Relaxed point defects in SrBiTh2SiSb (P3m1)

Each is one defect in a periodic cell, named by the atoms that it adds and removes. Nearby atoms may have rearranged, and its site needn't be the most stable one. Unless it was free, the lattice is the bulk crystal's, which may come from another functional.

One Sr vacancy (Bi9Sb9Si9Sr8Th18), relaxed in r2SCAN+rVV10:
53
Lattice="13.4175 0 0 -6.7087 11.6199 0 6.7087 3.8733 11.3033" pbc="T T T"
Sr 6.709 3.861 0.008
Sr 0 7.747 0.033
Bi 6.709 11.115 1.15
Bi 2.249 1.263 2.122
Bi 6.709 1.29 2.131
Bi 11.169 1.263 2.122
Bi 4.509 5.192 2.133
Bi 8.909 5.192 2.133
Bi -2.305 9.057 2.143
Bi 2.306 9.057 2.143
Bi 0 5.137 2.152
Th 0 10.319 4.046
Th 4.473 2.586 4.084
Th 8.946 2.586 4.084
Th 13.418 2.573 4.107
Th 2.246 6.455 4.062
Th 11.172 6.455 4.062
Th 6.709 6.349 4.161
Th 4.462 10.347 4.153
Th 8.957 10.347 4.153
Si 6.709 3.851 5.716
Si 11.177 3.87 5.726
Si 15.658 3.87 5.726
Si 4.496 7.751 5.7
Si 8.922 7.751 5.7
Si 13.418 7.754 5.728
Si 2.249 11.614 5.709
Si 11.17 11.614 5.709
Si 6.709 11.609 5.755
Th 13.418 5.164 7.412
Th 2.231 9.031 7.419
Th 6.709 9.01 7.441
Th 11.188 9.031 7.419
Th 0 12.899 7.428
Th 4.445 12.928 7.45
Th 8.973 12.928 7.45
Th 4.476 5.147 7.455
Th 8.943 5.147 7.455
Sb 6.709 6.391 9.245
Sb 11.18 6.458 9.245
Sb 15.656 6.458 9.245
Sb 6.709 14.194 9.247
Sb 4.472 10.331 9.26
Sb 8.946 10.331 9.26
Sb 13.418 10.329 9.267
Sb 2.164 14.217 9.284
Sb 11.254 14.217 9.284
Sr 4.5 7.737 11.28
Sr 8.918 7.737 11.28
Sr 2.251 11.631 11.265
Sr 11.168 11.631 11.265
Sr 4.464 15.475 11.278
Sr 8.954 15.475 11.278

One Th vacancy (Bi9Sb9Si9Sr9Th17), relaxed in r2SCAN+rVV10:
53
Lattice="13.4175 0 0 -6.7087 11.6199 0 6.7087 3.8733 11.3033" pbc="T T T"
Sr 8.945 0.045 0.002
Sr 6.695 3.875 0.028
Sr 11.195 3.875 0.028
Sr -0.039 7.822 0.027
Sr 4.512 7.822 0.027
Sr -2.216 11.616 0.017
Sr 6.689 11.616 0.017
Sr 2.237 3.741 0.132
Bi 8.945 5.146 2.13
Bi 0.02 5.177 2.099
Bi 4.453 5.177 2.099
Bi -2.233 9.017 2.119
Bi 6.706 9.017 2.119
Bi 2.237 9.079 2.121
Bi 2.237 1.236 2.206
Bi 6.669 1.317 2.192
Bi 11.221 1.317 2.192
Th 6.702 6.422 4.04
Th 11.188 6.422 4.04
Th 2.237 6.491 4.043
Th 4.409 2.637 4.143
Th 8.945 2.582 4.087
Th 13.481 2.637 4.143
Th -0.021 10.339 4.078
Th 4.494 10.339 4.078
Th 8.945 10.251 4.055
Si 6.69 3.868 5.745
Si 11.201 3.868 5.745
Si 2.237 4.063 5.682
Si 8.945 7.648 5.701
Si 4.485 7.765 5.729
Si 13.406 7.765 5.729
Si 6.714 11.527 5.696
Si 11.177 11.527 5.696
Si 2.237 11.62 5.741
Sb 8.945 11.596 7.217
Th 6.689 8.957 7.308
Th 11.202 8.957 7.308
Th 8.945 5.161 7.43
Th 2.237 9.061 7.432
Th 4.459 5.152 7.462
Th 13.432 5.152 7.462
Th -0.018 12.936 7.484
Th 4.491 12.936 7.484
Sb 4.558 10.299 9.236
Sb 13.333 10.299 9.236
Sb 6.754 14.193 9.201
Sb 11.137 14.193 9.201
Sb 6.745 6.511 9.272
Sb 11.145 6.511 9.272
Sb 15.654 6.494 9.266
Sb 2.237 14.201 9.273
Sr 15.654 11.586 11.301

One Si vacancy (Bi9Sb9Si8Sr9Th18), relaxed in r2SCAN+rVV10:
53
Lattice="13.4175 0 0 -6.7087 11.6199 0 6.7087 3.8733 11.3033" pbc="T T T"
Sr 4.482 0.014 0.014
Sr 8.936 0.014 0.014
Sr 2.253 3.874 0.014
Sr 6.709 3.873 0.014
Sr 11.165 3.874 0.014
Sr 4.48 7.732 0.014
Sr 8.938 7.732 0.014
Sr 6.709 11.62 0.052
Bi 6.709 1.287 2.136
Bi 0 5.182 2.119
Bi 4.469 5.167 2.136
Bi 8.949 5.167 2.136
Bi -2.221 9.029 2.119
Bi 2.221 9.029 2.119
Bi 2.207 1.274 2.189
Bi 11.21 1.274 2.189
Bi 6.709 9.071 2.189
Th 13.417 2.706 4.026
Th 4.365 10.267 4.026
Th 9.052 10.267 4.026
Th 4.483 2.588 4.064
Th 8.934 2.588 4.064
Th 6.709 6.443 4.064
Th 2.239 6.454 4.073
Th 11.178 6.454 4.073
Th 0 10.332 4.073
Si 6.709 3.873 5.731
Si 11.184 3.867 5.729
Si 15.651 3.867 5.729
Si 13.417 7.747 5.729
Si 4.477 7.752 5.729
Si 8.941 7.752 5.729
Si 2.243 11.621 5.729
Si 11.175 11.621 5.729
Th 4.472 5.165 7.408
Th 8.946 5.165 7.408
Th 13.417 5.177 7.41
Th 6.709 8.914 7.447
Th 2.226 9.032 7.41
Th 11.192 9.032 7.41
Th 0 12.91 7.408
Th 4.366 12.973 7.447
Th 9.052 12.973 7.447
Sb 4.502 10.346 9.198
Sb 8.916 10.346 9.198
Sb 6.709 14.168 9.198
Sb 6.709 6.442 9.271
Sb 11.177 6.453 9.253
Sb 15.658 6.453 9.253
Sb 13.417 10.333 9.253
Sb 2.225 14.209 9.271
Sb 11.193 14.209 9.271
Sr 6.709 11.62 11.276

One Bi vacancy (Bi8Sb9Si9Sr9Th18), relaxed in r2SCAN+rVV10:
53
Lattice="13.4175 0 0 -6.7087 11.6199 0 6.7087 3.8733 11.3033" pbc="T T T"
Sr 6.715 3.877 0.008
Sr 11.175 3.877 0.008
Sr -0.003 7.745 0.016
Sr 4.476 7.745 0.016
Sr 8.945 7.74 0.008
Sr 2.236 11.624 0.016
Bi 6.638 1.309 2.137
Bi 11.252 1.309 2.137
Bi 0.02 5.094 2.137
Bi 4.453 5.094 2.137
Bi 8.945 5.164 2.136
Bi 2.236 9.038 2.139
Bi -2.287 9.09 2.137
Bi 6.76 9.09 2.137
Th 8.945 2.569 4.046
Th 6.697 6.462 4.046
Th 11.193 6.462 4.046
Th 2.236 6.453 4.061
Th -0.002 10.33 4.061
Th 4.475 10.33 4.061
Th 4.565 2.636 4.187
Th 13.325 2.636 4.187
Th 8.945 10.222 4.187
Si 6.719 3.879 5.73
Si 11.171 3.879 5.73
Si 15.654 3.863 5.706
Si 4.479 7.743 5.725
Si 8.945 7.735 5.73
Si 13.411 7.743 5.725
Si 2.236 11.628 5.725
Si 6.717 11.625 5.706
Si 11.173 11.625 5.706
Th 4.47 5.178 7.42
Th 8.945 5.164 7.42
Th 13.42 5.178 7.42
Th 2.236 9.038 7.408
Th 6.695 9.033 7.42
Th 11.195 9.033 7.42
Th 0.011 12.902 7.42
Th 4.462 12.902 7.42
Th 8.945 12.911 7.377
Sb 15.654 6.453 9.249
Sb 4.474 10.33 9.249
Sb 13.416 10.33 9.249
Sb 8.945 10.353 9.235
Sb 6.73 14.19 9.235
Sb 11.16 14.19 9.235
Sb 6.721 6.449 9.273
Sb 11.169 6.449 9.273
Sb 2.236 14.216 9.273
Sr 8.945 7.847 11.223
Sr 4.56 15.443 11.223
Sr 13.33 15.443 11.223

One Sb vacancy (Bi9Sb8Si9Sr9Th18), relaxed in r2SCAN+rVV10:
53
Lattice="13.4175 0 0 -6.7087 11.6199 0 6.7087 3.8733 11.3033" pbc="T T T"
Sr 2.24 3.875 0.011
Sr 6.709 3.88 0.015
Sr 11.178 3.875 0.011
Sr 4.478 7.743 0.015
Sr 8.939 7.743 0.015
Sr 6.709 11.616 0.011
Sr 4.376 0.056 0.11
Sr 9.041 0.056 0.11
Sr 0 7.635 0.11
Bi 6.709 1.28 2.116
Bi 4.471 5.164 2.139
Bi 8.946 5.164 2.139
Bi -2.227 9.043 2.116
Bi 2.227 9.043 2.116
Bi 6.709 9.039 2.139
Bi 2.209 1.307 2.159
Bi 11.209 1.307 2.159
Bi 0 5.133 2.159
Th 0 10.329 4.048
Th 4.483 2.593 4.054
Th 8.934 2.593 4.054
Th 13.417 2.582 4.11
Th 2.251 6.459 4.054
Th 6.709 6.455 4.068
Th 11.166 6.459 4.054
Th 4.477 10.314 4.054
Th 8.941 10.314 4.054
Si 6.709 3.866 5.731
Si 4.466 7.75 5.731
Si 8.951 7.75 5.731
Si 13.417 7.759 5.727
Si 2.226 11.614 5.727
Si 11.192 11.614 5.727
Si 11.191 3.868 5.758
Si 15.644 3.868 5.758
Si 6.709 11.631 5.758
Th 13.417 5.282 7.292
Th 4.371 12.852 7.292
Th 9.047 12.852 7.292
Th 4.471 5.164 7.415
Th 8.946 5.164 7.415
Th 2.245 9.033 7.425
Th 6.709 9.039 7.415
Th 11.172 9.033 7.425
Th 0 12.921 7.425
Sb 6.709 6.455 9.249
Sb 13.417 10.329 9.25
Sb 11.224 6.41 9.251
Sb 15.611 6.41 9.251
Sb 4.49 10.389 9.251
Sb 8.927 10.389 9.251
Sb 2.297 14.188 9.251
Sb 11.12 14.188 9.251
